Relaxed structures from a DFT study of NHN adsorbed on Mo(111)

They can include metastable forms and reference structures, such as a clean host or a free molecule. Learned potentials proposed many of the starting structures, and made any amorphous part.

A slab (HMo84N2), relaxed in rev-vdW-DF2 with the first 42 atoms held:
87
Lattice="11.7814 0 0 -5.8907 10.203 0 0 0 25" pbc="T T F"
Mo 9.257 0.486 6
Mo 1.683 1.943 6
Mo 5.891 3.401 6
Mo -1.683 4.859 6
Mo 2.525 6.316 6
Mo 6.732 7.774 6
Mo -0.841 9.231 6
Mo 6.732 0.972 6.909
Mo -0.841 2.429 6.909
Mo 3.366 3.887 6.909
Mo 7.574 5.344 6.909
Mo 0 6.802 6.909
Mo 4.208 8.26 6.909
Mo -3.366 9.717 6.909
Mo 0 0 7.818
Mo 4.208 1.458 7.818
Mo 8.415 2.915 7.818
Mo 0.842 4.373 7.818
Mo 5.049 5.83 7.818
Mo -2.525 7.288 7.818
Mo 1.683 8.745 7.818
Mo 9.257 0.486 8.727
Mo 1.683 1.943 8.727
Mo 5.891 3.401 8.727
Mo -1.683 4.859 8.727
Mo 2.525 6.316 8.727
Mo 6.732 7.774 8.727
Mo -0.841 9.231 8.727
Mo 6.732 0.972 9.636
Mo -0.841 2.429 9.636
Mo 3.366 3.887 9.636
Mo 7.574 5.344 9.636
Mo 0 6.802 9.636
Mo 4.208 8.26 9.636
Mo -3.366 9.717 9.636
Mo 0 0 10.545
Mo 4.208 1.458 10.545
Mo 8.415 2.915 10.545
Mo 0.842 4.373 10.545
Mo 5.049 5.83 10.545
Mo -2.525 7.288 10.545
Mo 1.683 8.745 10.545
Mo 9.257 0.485 11.467
Mo 1.683 1.947 11.467
Mo 5.889 3.4 11.464
Mo -1.683 4.857 11.471
Mo 2.521 6.317 11.466
Mo 6.734 7.775 11.464
Mo -0.841 9.23 11.47
Mo 6.736 0.966 12.402
Mo -0.836 2.43 12.401
Mo 3.364 3.88 12.385
Mo 7.575 5.341 12.394
Mo -0.015 6.798 12.374
Mo 4.2 8.262 12.394
Mo -3.367 9.715 12.393
Mo 4.209 1.468 13.296
Mo 8.407 2.909 13.295
Mo 0.826 4.392 13.306
Mo 5.051 5.832 13.29
Mo -2.507 7.281 13.301
Mo 1.662 8.72 13.307
Mo 5.89 10.201 13.29
Mo 2.531 6.304 14.199
Mo -0.841 9.261 14.242
Mo 9.259 0.497 14.266
Mo 1.678 1.964 14.271
Mo 5.894 3.409 14.275
Mo -1.679 4.834 14.257
Mo 6.724 7.776 14.277
Mo 6.735 0.953 15.033
Mo -0.842 2.404 15.039
Mo 3.369 3.887 15.023
Mo 7.58 5.337 15.02
Mo 4.18 8.257 15.017
Mo -3.358 9.726 15.009
Mo -0.044 6.803 15.104
Mo 8.384 2.908 15.748
Mo 5.053 5.837 15.742
Mo -2.609 7.304 15.75
Mo 5.888 10.198 15.743
Mo 4.193 1.46 15.75
Mo 1.72 8.725 15.814
Mo 0.927 4.318 15.898
N 0.759 5.932 16.912
N 0.846 7.259 17.131
H 0.261 7.535 17.936

A slab (HMo84N2), relaxed in rev-vdW-DF2 with the first 42 atoms held:
87
Lattice="11.7814 0 0 -5.8907 10.203 0 0 0 25" pbc="T T F"
Mo 9.257 0.486 6
Mo 1.683 1.943 6
Mo 5.891 3.401 6
Mo -1.683 4.859 6
Mo 2.525 6.316 6
Mo 6.732 7.774 6
Mo -0.841 9.231 6
Mo 6.732 0.972 6.909
Mo -0.841 2.429 6.909
Mo 3.366 3.887 6.909
Mo 7.574 5.344 6.909
Mo 0 6.802 6.909
Mo 4.208 8.26 6.909
Mo -3.366 9.717 6.909
Mo 0 0 7.818
Mo 4.208 1.458 7.818
Mo 8.415 2.915 7.818
Mo 0.842 4.373 7.818
Mo 5.049 5.83 7.818
Mo -2.525 7.288 7.818
Mo 1.683 8.745 7.818
Mo 9.257 0.486 8.727
Mo 1.683 1.943 8.727
Mo 5.891 3.401 8.727
Mo -1.683 4.859 8.727
Mo 2.525 6.316 8.727
Mo 6.732 7.774 8.727
Mo -0.841 9.231 8.727
Mo 6.732 0.972 9.636
Mo -0.841 2.429 9.636
Mo 3.366 3.887 9.636
Mo 7.574 5.344 9.636
Mo 0 6.802 9.636
Mo 4.208 8.26 9.636
Mo -3.366 9.717 9.636
Mo 0 0 10.545
Mo 4.208 1.458 10.545
Mo 8.415 2.915 10.545
Mo 0.842 4.373 10.545
Mo 5.049 5.83 10.545
Mo -2.525 7.288 10.545
Mo 1.683 8.745 10.545
Mo 1.682 1.944 11.429
Mo 9.256 0.486 11.474
Mo 5.884 3.399 11.467
Mo -1.682 4.854 11.463
Mo 2.528 6.314 11.475
Mo 6.731 7.776 11.467
Mo -0.836 9.231 11.468
Mo 6.74 0.968 12.415
Mo -0.846 2.428 12.393
Mo 3.368 3.889 12.395
Mo 7.569 5.34 12.397
Mo 0.003 6.801 12.405
Mo 4.206 8.253 12.411
Mo -3.357 9.714 12.374
Mo 0.001 0.009 13.292
Mo 4.2 1.462 13.302
Mo 8.406 2.908 13.3
Mo 0.842 4.369 13.292
Mo 5.037 5.825 13.308
Mo -2.521 7.279 13.289
Mo 1.684 8.745 13.31
Mo 1.701 1.928 14.165
Mo 9.279 0.465 14.292
Mo 5.878 3.385 14.28
Mo -1.686 4.879 14.264
Mo 2.519 6.322 14.298
Mo 6.714 7.788 14.28
Mo -0.815 9.243 14.278
Mo 6.721 0.962 15.049
Mo 7.566 5.345 15.014
Mo 0.003 6.796 15.041
Mo -3.315 9.657 14.993
Mo -0.938 2.481 15.057
Mo 3.416 3.921 15.094
Mo 4.219 8.256 15.052
Mo 0.133 0.129 15.752
Mo 4.04 1.489 15.781
Mo 8.379 2.93 15.766
Mo 0.897 4.27 15.752
Mo 5.077 5.855 15.777
Mo -2.523 7.265 15.754
Mo 1.685 8.741 15.762
N 1.026 2.082 16.163
N 2.235 2.691 16.741
H 2.163 2.735 17.771

A slab (HMo84N2), relaxed in rev-vdW-DF2 with the first 42 atoms held:
87
Lattice="11.7814 0 0 -5.8907 10.203 0 0 0 25" pbc="T T F"
Mo 9.257 0.486 6
Mo 1.683 1.943 6
Mo 5.891 3.401 6
Mo -1.683 4.859 6
Mo 2.525 6.316 6
Mo 6.732 7.774 6
Mo -0.841 9.231 6
Mo 6.732 0.972 6.909
Mo -0.841 2.429 6.909
Mo 3.366 3.887 6.909
Mo 7.574 5.344 6.909
Mo 0 6.802 6.909
Mo 4.208 8.26 6.909
Mo -3.366 9.717 6.909
Mo 0 0 7.818
Mo 4.208 1.458 7.818
Mo 8.415 2.915 7.818
Mo 0.842 4.373 7.818
Mo 5.049 5.83 7.818
Mo -2.525 7.288 7.818
Mo 1.683 8.745 7.818
Mo 9.257 0.486 8.727
Mo 1.683 1.943 8.727
Mo 5.891 3.401 8.727
Mo -1.683 4.859 8.727
Mo 2.525 6.316 8.727
Mo 6.732 7.774 8.727
Mo -0.841 9.231 8.727
Mo 6.732 0.972 9.636
Mo -0.841 2.429 9.636
Mo 3.366 3.887 9.636
Mo 7.574 5.344 9.636
Mo 0 6.802 9.636
Mo 4.208 8.26 9.636
Mo -3.366 9.717 9.636
Mo 0 0 10.545
Mo 4.208 1.458 10.545
Mo 8.415 2.915 10.545
Mo 0.842 4.373 10.545
Mo 5.049 5.83 10.545
Mo -2.525 7.288 10.545
Mo 1.683 8.745 10.545
Mo 9.255 0.482 11.459
Mo 1.688 1.937 11.466
Mo 5.89 3.395 11.463
Mo -1.683 4.864 11.459
Mo 2.525 6.318 11.459
Mo 6.74 7.776 11.468
Mo -0.843 9.231 11.482
Mo 6.712 0.961 12.41
Mo -0.84 2.425 12.382
Mo 3.37 3.883 12.391
Mo 7.575 5.341 12.39
Mo -0.002 6.81 12.405
Mo 4.211 8.258 12.393
Mo -3.363 9.704 12.4
Mo 4.194 1.436 13.306
Mo 8.417 2.908 13.276
Mo 0.843 4.376 13.282
Mo 5.045 5.828 13.283
Mo -2.527 7.297 13.297
Mo 1.685 8.747 13.298
Mo 5.889 10.199 13.297
Mo 9.246 0.487 14.265
Mo 1.693 1.97 14.25
Mo 5.898 3.417 14.271
Mo -1.683 4.856 14.263
Mo 2.534 6.32 14.266
Mo 6.743 7.747 14.302
Mo -0.849 9.249 14.45
Mo 6.754 1.009 15.033
Mo -0.834 2.43 14.998
Mo 3.372 3.889 15.021
Mo 7.569 5.304 15.015
Mo 0.063 6.748 15.021
Mo 4.209 8.253 15.014
Mo -3.512 9.746 15.106
Mo 8.423 2.908 15.746
Mo 5.035 5.829 15.74
Mo 1.718 8.739 15.749
Mo 11.688 0.035 15.769
Mo 4.237 1.544 15.782
Mo 0.82 4.369 15.751
Mo -2.488 7.154 15.783
N -1.877 9.001 16.32
N -2.36 10.129 16.955
H -2.789 9.918 17.866

A slab (HMo84N2), relaxed in rev-vdW-DF2 with the first 42 atoms held:
87
Lattice="11.7814 0 0 -5.8907 10.203 0 0 0 25" pbc="T T F"
Mo 9.257 0.486 6
Mo 1.683 1.943 6
Mo 5.891 3.401 6
Mo -1.683 4.859 6
Mo 2.525 6.316 6
Mo 6.732 7.774 6
Mo -0.841 9.231 6
Mo 6.732 0.972 6.909
Mo -0.841 2.429 6.909
Mo 3.366 3.887 6.909
Mo 7.574 5.344 6.909
Mo 0 6.802 6.909
Mo 4.208 8.26 6.909
Mo -3.366 9.717 6.909
Mo 0 0 7.818
Mo 4.208 1.458 7.818
Mo 8.415 2.915 7.818
Mo 0.842 4.373 7.818
Mo 5.049 5.83 7.818
Mo -2.525 7.288 7.818
Mo 1.683 8.745 7.818
Mo 9.257 0.486 8.727
Mo 1.683 1.943 8.727
Mo 5.891 3.401 8.727
Mo -1.683 4.859 8.727
Mo 2.525 6.316 8.727
Mo 6.732 7.774 8.727
Mo -0.841 9.231 8.727
Mo 6.732 0.972 9.636
Mo -0.841 2.429 9.636
Mo 3.366 3.887 9.636
Mo 7.574 5.344 9.636
Mo 0 6.802 9.636
Mo 4.208 8.26 9.636
Mo -3.366 9.717 9.636
Mo 0 0 10.545
Mo 4.208 1.458 10.545
Mo 8.415 2.915 10.545
Mo 0.842 4.373 10.545
Mo 5.049 5.83 10.545
Mo -2.525 7.288 10.545
Mo 1.683 8.745 10.545
Mo 9.26 0.486 11.469
Mo 1.681 1.949 11.469
Mo 5.891 3.397 11.467
Mo -1.685 4.858 11.467
Mo 2.522 6.314 11.463
Mo 6.73 7.779 11.464
Mo -0.841 9.234 11.468
Mo 6.735 0.959 12.412
Mo -0.834 2.43 12.404
Mo 3.363 3.876 12.39
Mo 7.573 5.338 12.394
Mo -0.014 6.806 12.354
Mo 4.206 8.267 12.388
Mo -3.364 9.716 12.4
Mo 11.776 0.004 13.295
Mo 4.207 1.463 13.297
Mo 8.411 2.906 13.297
Mo 0.829 4.388 13.31
Mo 5.049 5.826 13.285
Mo -2.529 7.29 13.286
Mo 1.661 8.723 13.285
Mo 2.536 6.323 14.183
Mo 9.238 0.477 14.284
Mo 1.682 1.954 14.29
Mo 5.891 3.394 14.289
Mo -1.677 4.839 14.26
Mo 6.73 7.779 14.276
Mo -0.82 9.238 14.284
Mo 6.74 0.949 15.047
Mo -0.835 2.431 15.033
Mo 3.355 3.897 15.024
Mo 7.579 5.337 15.013
Mo -0.075 6.785 15.036
Mo 4.192 8.252 15.013
Mo -3.358 9.716 15.019
Mo -0.001 0.011 15.743
Mo 4.192 1.466 15.746
Mo 8.401 2.915 15.746
Mo 5.055 5.822 15.734
Mo -2.592 7.293 15.751
Mo 1.756 8.713 15.85
Mo 0.911 4.404 15.871
N 0.932 6.229 16.739
N 1.523 7.235 17.351
H 2.128 6.946 18.136
